Relaxed structures from a DFT study of Cl on O's site in amorphous In-Ga oxide (In:Ga = 1:5)

They can include metastable forms and reference structures, such as a clean host or a free molecule. Learned potentials proposed many of the starting structures, and made any amorphous part.

A periodic cell (ClGa60In12O107, charge -1), relaxed in r2SCAN:
180
Lattice="13.0567 0 0 0 13.0567 0 0 0 13.0567" pbc="T T T"
O 8.651 3.858 0.031
Ga 11.311 1.577 0.171
O 12.436 10.397 0.242
O 9.143 11.197 0.15
In 1.102 11.564 0.288
O 6.117 5.315 0.446
Ga 9.624 5.44 0.435
O 4.846 10.156 0.445
O 6.351 12.346 0.363
O 1.545 0.535 0.569
O 12.79 2.714 0.605
O 9.993 8.387 0.755
Ga 12.286 4.455 0.94
O 13.023 7.629 0.937
In 7.105 10.523 0.908
O 4.238 0.434 1.012
Ga 6.042 0.966 0.987
Ga 2.27 4.152 1.182
O 3.418 5.542 1.203
Ga 3.491 9.032 1.429
O 10.889 0.443 1.607
O 0.752 5.148 1.613
Ga 9.75 12.017 1.65
O 2.266 10.386 1.681
Ga 2.739 1.107 1.801
O 8.572 6.22 1.844
O 4.782 7.676 1.833
In 11.629 9.245 1.813
O 10.734 4.69 1.903
Ga 6.77 5.496 2.172
Ga 8.881 7.999 2.185
O 2.863 2.846 2.351
O 7.392 9.062 2.412
Ga 0.707 7.019 2.499
O 8.116 11.916 2.455
O 6.692 1.49 2.605
O 0.394 11.942 2.633
O 10.879 11.051 2.728
O 7.683 4.002 2.84
O 2.373 7.853 2.784
Ga 3.564 6.417 2.857
Ga 11.888 12.74 3.12
Ga 5.888 8.277 3.191
Ga 1.155 10.368 3.152
O 5.183 4.58 3.3
O 10.255 8.279 3.362
O 0.024 8.868 3.359
O 2.611 0.418 3.546
In 9.537 4.571 3.533
Ga 7.239 12.991 3.553
O 12.728 1.45 3.707
Ga 6.311 3.041 3.658
O 2.436 5.121 3.726
O 6.695 6.663 3.671
O 5.543 12.282 3.778
O 4.721 9.544 3.862
Ga 3.464 3.617 4.126
O 0.026 6.326 4.099
Ga 4.263 0.419 4.368
Ga 1.284 1.274 4.549
O 4.73 2.175 4.47
O 10.826 0.118 4.639
O 4.233 7.099 4.56
O 2.17 10.319 4.631
O 9.774 2.777 4.67
Ga 0.912 4.732 4.82
Ga 3.173 8.688 4.934
Ga 10.044 9.245 4.869
Ga 11.457 2.031 4.957
O 1.869 2.95 5.05
Ga 5.483 5.758 4.957
O 12.23 3.929 5.105
Ga 5.005 10.883 5.101
O 7.862 0.58 5.159
Ga 12.954 7.847 5.185
O 6.893 3.308 5.445
O 9.673 5.532 5.385
O 9.198 10.734 5.418
Ga 8.382 2.288 5.749
O 4.355 4.474 5.749
O 8.592 8.266 5.703
O 11.758 9.232 5.665
O 1.684 7.889 5.863
O 6.636 10.842 5.948
O 4.108 12.46 5.88
O 0.999 0.147 6.009
Ga 10.036 12.249 5.984
Ga 11.308 5.069 6.277
Ga 8.455 6.544 6.338
O 6.624 6.193 6.388
O 3.901 9.843 6.376
In 2.216 11.445 6.393
Ga 5.218 3.072 6.571
O 1.621 5.073 6.583
O 12.142 6.695 6.652
Ga 7.766 9.591 6.712
O 11.42 1.513 6.794
In 6.892 12.666 6.842
Ga 2.232 6.728 7.207
O 5.99 1.414 7.27
O 3.567 2.342 7.255
Ga 12.092 10.097 7.284
Ga 0 0.812 7.418
Ga 2.182 3.519 7.418
O 11.132 11.636 7.413
O 8.858 12.73 7.448
O 8.725 2.479 7.611
O 0.803 10.373 7.568
O 6.305 8.807 7.734
O 3.911 6.964 7.8
Ga 5.715 7.057 7.785
O 0.694 2.514 7.869
O 11.044 4.291 7.87
Ga 10.565 2.586 8.14
O 8.998 6.707 8.089
O 8.993 9.855 8.107
O 5.955 3.755 8.261
In 4.616 10.03 8.342
O 2.947 12.082 8.318
In 4.156 0.67 8.385
Ga 12.276 7.151 8.475
O 11.478 8.841 8.511
O 5.666 11.983 8.45
Ga 7.117 2.341 8.564
O 1.041 6.86 8.707
Ga 9.573 11.566 8.685
Ga 9.671 8.297 8.913
O 0.264 12.926 8.937
O 2.427 4.255 9.245
O 6.35 6.322 9.357
In 1.508 11.087 9.463
O 11.514 1.87 9.588
Ga 0.066 2.821 9.579
O 2.995 9.606 9.601
O 6.894 1.128 9.849
Ga 5.547 4.726 9.788
O 11.032 6.718 9.784
Ga 1.432 5.626 10.025
In 8.41 5.791 10.026
O 4.172 1.973 10.143
O 12.927 4.557 10.197
O 8.338 8.059 10.248
O 8.165 11.409 10.156
Ga 6.404 11.826 10.164
O 10.559 12.126 10.19
O 9.822 4.063 10.438
O 5.676 10.063 10.357
Ga 12.182 12.979 10.37
O 1.353 2.103 10.669
O 7.077 4.158 10.725
Ga 11.283 5.188 10.738
Ga 2.971 3.242 10.827
Ga 6.655 8.576 10.932
O 0.07 11.269 10.923
Ga 5.622 1.416 11.123
O 4.328 4.604 11.134
O 0.195 8.357 11.149
O 10.369 9.579 11.219
O 5.143 12.678 11.22
O 5.091 7.736 11.418
In 3.795 9.473 11.502
Ga 9.466 11.284 11.454
Ga 12.213 9.758 11.56
O 1.935 6.087 11.696
Ga 9.78 2.876 11.941
O 9.045 6.434 12.017
O 12.464 0.636 12.05
Cl 8.6 0.871 12.074
Ga 9.235 8.297 12.104
O 2.848 11.366 12.092
Ga 0.943 1.849 12.467
In 4.22 6.261 12.539
Ga 1.071 7.545 12.502
O 7.566 9.11 12.458
Ga 6.891 3.962 12.555
O 11.369 5.233 12.585
O 5.984 2.295 12.721
O 2.376 3.161 12.672
O 2.797 8.224 12.912
Ga 4.466 11.96 12.925

A periodic cell (ClGa60In12O107, charge -1), relaxed in HSE06:
180
Lattice="13.0567 0 0 0 13.0567 0 0 0 13.0567" pbc="T T T"
O 8.643 3.868 0.038
O 9.131 11.236 0.134
Ga 11.304 1.57 0.16
O 12.502 10.387 0.238
Ga 9.617 5.444 0.441
O 4.853 10.153 0.429
In 1.142 11.561 0.358
O 6.341 12.349 0.413
O 6.114 5.315 0.458
O 1.537 0.542 0.581
O 12.776 2.708 0.597
O 9.998 8.421 0.759
Ga 12.273 4.441 0.944
O 13.006 7.62 0.931
In 7.122 10.534 0.899
O 4.239 0.452 1.006
Ga 6.04 0.981 0.992
Ga 2.276 4.167 1.176
O 3.422 5.556 1.188
Ga 3.476 9.022 1.407
O 10.894 0.444 1.603
O 0.743 5.137 1.599
Ga 9.749 12.029 1.64
O 2.303 10.396 1.726
Ga 2.746 1.131 1.788
O 8.565 6.239 1.834
O 4.764 7.699 1.843
In 11.644 9.254 1.805
O 10.727 4.696 1.913
Ga 6.776 5.504 2.178
Ga 8.888 8.011 2.178
O 2.879 2.862 2.335
O 7.393 9.071 2.389
Ga 0.692 6.995 2.482
O 8.13 11.925 2.46
O 6.693 1.501 2.609
O 2.342 7.836 2.72
O 10.892 11.056 2.687
O 0.403 11.913 2.656
O 7.689 4.02 2.863
Ga 3.543 6.435 2.85
Ga 11.892 12.724 3.112
Ga 5.892 8.3 3.171
Ga 1.171 10.342 3.178
O 5.193 4.578 3.302
O 10.253 8.29 3.356
O 0.021 8.867 3.358
O 2.619 0.437 3.528
In 9.548 4.542 3.541
Ga 7.24 12.996 3.547
O 12.724 1.428 3.709
Ga 6.312 3.049 3.666
O 2.437 5.115 3.709
O 6.664 6.682 3.659
O 5.553 12.287 3.784
O 4.75 9.53 3.923
Ga 3.47 3.62 4.117
O 0.04 6.318 4.096
Ga 4.265 0.42 4.353
Ga 1.287 1.275 4.534
O 4.728 2.174 4.466
O 10.834 0.088 4.644
O 4.192 7.093 4.563
O 9.778 2.756 4.67
O 2.179 10.3 4.66
Ga 0.922 4.719 4.816
Ga 5.464 5.773 4.944
Ga 10.051 9.203 4.889
Ga 11.458 2.009 4.952
O 1.87 2.949 5.017
Ga 3.204 8.697 5.002
O 12.235 3.921 5.095
Ga 5.019 10.897 5.116
O 7.854 0.566 5.161
Ga 12.97 7.834 5.178
O 9.669 5.517 5.379
O 9.2 10.695 5.416
O 6.896 3.283 5.451
Ga 8.383 2.264 5.744
O 4.367 4.47 5.735
O 8.602 8.241 5.726
O 11.767 9.204 5.67
O 1.687 7.886 5.877
O 4.098 12.454 5.854
O 1.014 0.165 6.003
O 6.638 10.848 5.98
Ga 10.034 12.211 5.974
Ga 11.311 5.055 6.262
Ga 8.45 6.517 6.345
O 6.616 6.19 6.375
O 3.906 9.866 6.409
In 2.221 11.464 6.392
Ga 5.22 3.075 6.567
O 1.64 5.063 6.577
O 12.15 6.672 6.645
Ga 7.772 9.582 6.71
O 11.443 1.512 6.785
In 6.893 12.668 6.859
Ga 2.228 6.718 7.212
O 5.978 1.403 7.269
O 3.573 2.365 7.27
Ga 12.097 10.078 7.284
Ga 0.026 0.834 7.412
O 11.116 11.599 7.407
O 8.857 12.702 7.432
Ga 2.188 3.532 7.452
O 8.726 2.446 7.602
O 0.801 10.396 7.558
O 6.303 8.793 7.721
O 11.022 4.278 7.845
O 3.911 6.977 7.778
Ga 5.715 7.046 7.78
O 0.699 2.531 7.883
Ga 10.57 2.574 8.119
O 8.977 6.685 8.099
O 8.982 9.84 8.118
O 5.96 3.742 8.267
In 4.645 10.018 8.35
O 2.908 12.155 8.3
In 4.152 0.693 8.394
Ga 7.118 2.329 8.547
Ga 12.268 7.131 8.464
O 11.466 8.815 8.489
O 5.647 11.987 8.459
O 1.032 6.841 8.705
Ga 9.571 11.552 8.678
Ga 9.661 8.274 8.901
O 0.248 12.949 8.929
O 2.424 4.262 9.265
O 6.341 6.315 9.351
In 1.506 11.119 9.434
O 11.502 1.885 9.578
Ga 0.052 2.821 9.59
O 3.02 9.678 9.609
O 6.882 1.139 9.842
Ga 5.557 4.719 9.791
O 11.027 6.707 9.772
Ga 1.417 5.625 10.037
In 8.404 5.799 10.047
O 8.161 11.417 10.149
O 4.164 1.956 10.163
O 12.913 4.561 10.199
Ga 6.401 11.818 10.162
O 10.542 12.138 10.181
O 8.339 8.054 10.254
O 5.688 10.053 10.352
Ga 12.175 12.966 10.363
O 9.808 4.086 10.457
O 1.343 2.118 10.679
O 7.078 4.185 10.745
Ga 2.969 3.236 10.837
Ga 11.274 5.195 10.75
O 0.049 11.257 10.861
Ga 6.66 8.576 10.95
Ga 5.627 1.409 11.129
O 4.329 4.602 11.127
O 0.172 8.34 11.152
O 10.381 9.595 11.24
O 5.174 12.67 11.249
O 5.092 7.746 11.439
Ga 9.462 11.284 11.441
In 3.802 9.496 11.505
Ga 12.232 9.768 11.556
O 1.934 6.098 11.695
Ga 9.762 2.884 11.941
O 12.458 0.641 12.034
O 9.063 6.451 12.023
Cl 8.57 0.893 12.069
Ga 9.25 8.309 12.108
O 2.851 11.374 12.134
Ga 0.933 1.845 12.469
In 4.216 6.254 12.52
Ga 1.062 7.552 12.501
O 7.583 9.126 12.454
Ga 6.885 3.967 12.567
O 11.358 5.221 12.595
O 5.983 2.299 12.72
O 2.368 3.162 12.675
O 2.778 8.257 12.884
Ga 4.475 11.961 12.946

A periodic cell (Ga60In12O108), relaxed in r2SCAN:
180
Lattice="13.0567 0 0 0 13.0567 0 0 0 13.0567" pbc="T T T"
Ga 11.252 1.228 0.091
O 12.413 10.329 0.169
O 6.409 12.414 0.247
O 12.454 2.628 0.284
In 1.061 11.534 0.26
Ga 9.569 5.309 0.374
O 4.843 10.207 0.452
O 1.494 0.526 0.615
O 6.043 5.358 0.606
O 9.933 8.535 0.761
Ga 12.203 4.365 0.882
O 12.989 7.523 0.926
In 7.071 10.544 0.894
O 4.238 0.412 1.009
Ga 6.03 0.942 1.07
Ga 2.237 4.102 1.248
O 3.35 5.519 1.259
Ga 3.476 9.022 1.464
O 0.653 4.973 1.646
Ga 9.729 11.92 1.64
O 10.832 0.391 1.657
O 2.248 10.377 1.662
Ga 2.73 1.058 1.822
O 8.581 6.182 1.837
In 11.636 9.215 1.793
O 10.654 4.563 1.855
O 4.758 7.678 1.864
Ga 8.87 7.979 2.169
Ga 6.788 5.501 2.287
O 2.865 2.79 2.386
O 7.391 9.062 2.406
O 8.079 11.864 2.429
Ga 0.68 7.006 2.51
O 0.353 11.886 2.601
O 6.736 1.456 2.656
O 10.851 10.994 2.731
O 2.353 7.824 2.799
O 7.689 3.99 2.929
Ga 3.551 6.399 2.904
Ga 1.154 10.34 3.149
Ga 11.871 12.684 3.148
Ga 5.903 8.284 3.191
O 0.02 8.836 3.326
O 5.2 4.562 3.397
O 10.241 8.228 3.365
O 2.628 0.35 3.558
In 9.568 4.573 3.566
Ga 7.258 12.934 3.592
O 12.752 1.407 3.7
Ga 6.327 3.005 3.738
O 2.445 5.056 3.744
O 6.693 6.688 3.734
O 5.554 12.231 3.761
O 4.734 9.518 3.898
O 0.04 6.298 4.105
Ga 3.505 3.583 4.186
Ga 4.287 0.376 4.375
Ga 1.312 1.244 4.545
O 4.745 2.13 4.457
O 4.2 7.056 4.605
O 2.174 10.294 4.622
O 10.842 0.077 4.667
O 9.801 2.745 4.674
Ga 0.929 4.706 4.832
Ga 11.491 2.008 4.949
Ga 10.055 9.201 4.877
Ga 5.483 5.76 5.028
Ga 3.178 8.671 4.962
O 1.915 2.897 5.116
O 12.252 3.901 5.084
Ga 5.066 10.855 5.131
O 7.841 0.548 5.199
Ga 12.965 7.818 5.199
O 9.677 5.496 5.448
O 9.255 10.695 5.505
O 6.899 3.201 5.55
O 11.787 9.223 5.641
Ga 8.443 2.235 5.776
O 4.4 4.43 5.843
O 8.629 8.263 5.774
O 1.686 7.867 5.877
O 4.189 12.457 5.919
O 1.036 0.099 5.986
O 6.695 10.833 5.981
Ga 10.098 12.213 6.047
Ga 11.344 5.045 6.27
O 6.666 6.172 6.44
Ga 8.512 6.559 6.449
O 3.913 9.839 6.374
In 2.264 11.429 6.381
O 1.66 5.039 6.588
O 12.169 6.667 6.631
Ga 5.314 3.09 6.731
O 11.49 1.494 6.785
Ga 7.835 9.592 6.801
In 6.929 12.646 6.91
Ga 2.232 6.706 7.224
O 3.682 2.303 7.321
Ga 12.127 10.055 7.275
Ga 0.061 0.774 7.396
Ga 2.26 3.473 7.374
O 0.845 10.335 7.521
O 11.175 11.6 7.483
O 8.915 12.743 7.474
O 6.134 1.381 7.615
O 8.846 2.48 7.617
O 6.318 8.811 7.743
O 3.916 7.02 7.772
Ga 5.723 7.064 7.796
O 0.801 2.448 7.859
O 11.194 4.28 7.883
Ga 10.686 2.584 8.144
O 9.054 6.811 8.185
O 8.938 9.922 8.313
In 4.608 9.965 8.339
O 2.985 12.02 8.338
O 6.091 3.805 8.364
In 4.165 0.615 8.479
Ga 12.262 7.074 8.467
O 11.54 8.79 8.482
O 5.683 11.924 8.486
Ga 7.307 2.435 8.648
O 1.036 6.777 8.714
Ga 9.6 11.601 8.763
O 0.347 12.888 8.904
Ga 9.787 8.449 9.205
O 2.461 4.192 9.283
O 6.288 6.366 9.397
In 1.512 10.989 9.426
O 11.618 1.836 9.584
Ga 0.201 2.736 9.576
O 3.012 9.541 9.609
O 11.101 6.6 9.815
Ga 5.554 4.763 9.878
Ga 1.427 5.562 10.044
In 8.397 5.909 10.03
O 4.366 2.041 10.151
O 9.718 3.997 10.24
Ga 6.347 11.673 10.204
O 8.104 11.985 10.216
O 10.558 12.183 10.239
O 12.971 4.427 10.263
O 8.227 8.061 10.304
Ga 12.248 12.887 10.305
O 7.505 1.811 10.377
O 5.661 9.995 10.42
O 1.468 1.969 10.676
Ga 11.267 5.013 10.672
O 0.029 11.172 10.82
Ga 3.014 3.194 10.87
O 7.076 4.371 10.908
O 10.421 9.217 10.967
O 0.302 8.38 11.125
Ga 6.598 8.495 11.052
O 5.195 12.782 11.13
Ga 5.779 1.48 11.172
O 4.348 4.556 11.238
Ga 8.905 2.784 11.375
O 5.02 7.703 11.492
In 3.733 9.444 11.534
Ga 12.15 9.676 11.471
Ga 9.262 12.473 11.553
O 1.942 6.061 11.709
O 12.522 0.455 12.029
O 9.688 1.218 12.084
O 9.002 6.435 12.061
Ga 9.216 8.335 12.112
O 2.853 11.393 12.061
Ga 0.904 1.798 12.454
O 11.275 5.096 12.515
Ga 1.05 7.52 12.499
O 7.532 9.104 12.531
In 4.109 6.254 12.59
O 2.283 3.144 12.704
Ga 6.78 4.052 12.703
O 6.082 2.279 12.808
Ga 4.466 11.987 12.882
O 8.596 3.696 12.991
O 2.768 8.208 12.958
O 9.168 11.456 13.032
